Relaxed crystal structures

BaSr(O2)2 (C2/m), relaxed in r2SCAN:
{"group": "C2/m", "cell": {"a": 6.689, "b": 5.196, "c": 5.378, "beta": 91.02}, "sites": [["Ba", "2a", 0, 0, 0], ["Sr", "2d", 0, 0.5, 0.5], ["O", "4i", 0.1111, 0, 0.4974], ["O", "4i", 0.3957, 0, 0.044]]}

BaSrH4 (P4/mmm), relaxed in r2SCAN:
{"group": "P4/mmm", "cell": {"a": 4.296, "c": 6.146}, "sites": [["Sr", "1a", 0, 0, 0], ["Ba", "1d", 0.5, 0.5, 0.5], ["H", "4i", 0, 0.5, 0.2359]]}

Ba2SrH4Cl2 (I4/mmm), relaxed in r2SCAN:
{"group": "I4/mmm", "cell": {"a": 4.31, "c": 20.53}, "sites": [["Sr", "2a", 0, 0, 0], ["Ba", "4e", 0, 0, 0.3547], ["Cl", "4e", 0, 0, 0.1956], ["H", "8g", 0, 0.5, 0.069]]}

BaSrCaH4Cl2 (I4mm), relaxed in r2SCAN:
{"group": "I4mm", "cell": {"a": 4.112, "c": 20.023}, "sites": [["Ca", "2a", 0, 0, 0], ["Ba", "2a", 0, 0, 0.6479], ["Sr", "2a", 0, 0, 0.3643], ["Cl", "2a", 0, 0, 0.207], ["Cl", "2a", 0, 0, 0.8142], ["H", "4b", 0, 0.5, 0.0672], ["H", "4b", 0, 0.5, 0.9361]]}

BaSrCaH4Cl2 (P4/nmm), relaxed in r2SCAN:
{"group": "P4/nmm", "origin": 1, "cell": {"a": 4.112, "c": 20.046}, "sites": [["H", "2a", 0, 0, 0], ["Ca", "2c", 0, 0.5, 0.0664], ["H", "4f", 0, 0, 0.1311], ["Sr", "2c", 0, 0.5, 0.7977], ["Cl", "2c", 0, 0.5, 0.2534], ["Cl", "2c", 0, 0.5, 0.6396], ["Ba", "2c", 0, 0.5, 0.4189], ["H", "2b", 0, 0, 0.5]]}

Ba2Sr2Ca2H7Cl4F (Pmm2), relaxed in r2SCAN:
{"group": "Pmm2", "cell": {"a": 4.113, "b": 4.106, "c": 20.058}, "sites": [["H", "1a", 0, 0, -0.0023], ["H", "1d", 0.5, 0.5, 0], ["Ca", "1b", 0, 0.5, 0.0661], ["Ca", "1c", 0.5, 0, 0.9325], ["F", "1a", 0, 0, 0.1291], ["H", "1d", 0.5, 0.5, 0.13], ["H", "1a", 0, 0, 0.8673], ["H", "1d", 0.5, 0.5, 0.8681], ["Sr", "1b", 0, 0.5, 0.7966], ["Sr", "1c", 0.5, 0, 0.2], ["Cl", "1b", 0, 0.5, 0.2529], ["Cl", "1c", 0.5, 0, 0.7455], ["Cl", "1b", 0, 0.5, 0.6385], ["Cl", "1c", 0.5, 0, 0.3589], ["Ba", "1b", 0, 0.5, 0.4178], ["Ba", "1c", 0.5, 0, 0.5801], ["H", "1a", 0, 0, 0.4989], ["H", "1d", 0.5, 0.5, 0.4989]]}

BaSrCaH4F2 (I4mm), relaxed in r2SCAN:
{"group": "I4mm", "cell": {"a": 4.124, "c": 17.748}, "sites": [["Ca", "2a", 0, 0, 0], ["Ba", "2a", 0, 0, 0.6696], ["Sr", "2a", 0, 0, 0.3425], ["H", "4b", 0, 0.5, 0.0764], ["F", "4b", 0, 0.5, 0.2623], ["H", "4b", 0, 0.5, 0.426]]}

BaSrCaH4Br2 (P4/nmm), relaxed in r2SCAN:
{"group": "P4/nmm", "origin": 1, "cell": {"a": 4.189, "c": 20.982}, "sites": [["H", "2a", 0, 0, 0], ["Ca", "2c", 0, 0.5, 0.0633], ["H", "4f", 0, 0, 0.1249], ["Sr", "2c", 0, 0.5, 0.8083], ["Br", "2c", 0, 0.5, 0.2482], ["Br", "2c", 0, 0.5, 0.6404], ["Ba", "2c", 0, 0.5, 0.4237], ["H", "2b", 0, 0, 0.5]]}

Ba2Sr2Ca2H7Cl4F (Pccm), relaxed in r2SCAN:
{"group": "Pccm", "cell": {"a": 5.828, "b": 20.024, "c": 5.823}, "sites": [["Ba", "4q", 0.2497, 0.2131, 0], ["Sr", "4q", 0.2508, 0.5697, 0], ["Ca", "4q", 0.25, 0.934, 0], ["H", "2e", 0, 0, 0.25], ["H", "2f", 0.5, 0, 0.25], ["H", "2g", 0, 0.5, 0.25], ["H", "4k", 0, 0.132, 0.25], ["H", "4l", 0.5, 0.1321, 0.25], ["Cl", "4q", 0.2471, 0.3776, 0], ["Cl", "4q", 0.2508, 0.7288, 0], ["F", "2h", 0.5, 0.5, 0.25]]}
